Computed properties of Ni4Sn3Sb (C2/c)

This crystal was modelled from Ni4Sn3Sb (Pmm2; itself a constructed crystal) by rearranging the Sn and Sb atoms into a pattern of space group C2/c.

Method
VASP relaxed the cell in r2SCAN, with PBE PAW potentials (Ni, Sn_d, Sb), a 450 eV cutoff, Gaussian smearing of 0.1 eV. A copy was also relaxed with PBEsol (VASP) and the machine-learned potential SevenNet-l3i5.

Computing times, on virtual CPUs of a shared Intel Xeon server
Method | k-points | One run
r2SCAN (VASP) | 5×5×5 | not given
r2SCAN (GPAW) | 5×5×5 | 35 min on 8 CPUs
PBEsol (VASP) | 5×5×5 | not given
SevenNet-l3i5 | n/a | under 1 s on 1 CPU
PBEsol+DMFT (w2dynamics) | 6×6×6 | not given
One run is the wall time to compute the 16-atom cell from scratch, at fixed geometry with those k-points, plus any analysis of its bands, orbitals and charges, which differs between methods. DMFT's k-points and times are for primitive cells, which can have fewer atoms, and one run covers its bands and all the iterations of its loop.

The properties listed below are for a state with no moment on Ni. The density of states is a broadened average over interpolated bands, and can be 20% or more from the value at the Fermi level itself. The k-mesh alone can make changes of about 3% in the density of states, so its trend here is hardly resolved.

Structure
The crystal is monoclinic (C2/c). Its primitive cell in extended XYZ format, in Å:
16
Lattice="-3.9395 5.046 -0.0005 -3.9416 -5.0477 -0.0005 3.9398 0.0008 6.839" pbc="T T T"
Ni 0.026 -3.77 6.794
Ni -0.029 1.26 6.826
Ni -0.029 -1.272 6.794
Ni 0.029 3.792 6.826
Ni -1.943 -3.779 3.42
Ni -1.998 1.251 3.452
Ni -1.943 -1.247 3.452
Ni -1.999 3.783 3.42
Sn 0.005 0.049 2.258
Sn -3.947 -0.045 2.257
Sn 0 2.526 4.542
Sn 1.97 0.003 5.704
Sn -1.965 -2.475 1.149
Sn -1.976 2.478 1.149
Sb -0.001 -2.521 4.537
Sb -1.971 0.002 5.709

Properties
Property | r2SCAN | PBEsol | SevenNet-l3i5
Formation energy (eV/atom) | −0.250 | −0.333 | −0.260
Volume per atom (Å³) | 17.00 | 16.73 | 17.43
Bulk modulus (GPa) | n/a | n/a | 114
Density of states within 0.4 eV of E_F (states/eV per atom) | 0.45 | 0.47 | n/a

It has no band gap in r2SCAN, and the states at the Fermi level are mainly Ni d. Dynamical mean-field theory (PBEsol+DMFT in w2dynamics; U = 8.5 eV and J = 0.93 eV on Ni d; a static U of 2 eV on Sb p) describes the paramagnet at 600 K. Such results depend on U and J, and some true Mott insulators stay metals. The paramagnet is a Fermi liquid. It has a mass enhancement of 1.2 and no large unscreened d moment.

Stability
At 0 K, SevenNet-l3i5 finds no imaginary vibration in a supercell of 64 atoms.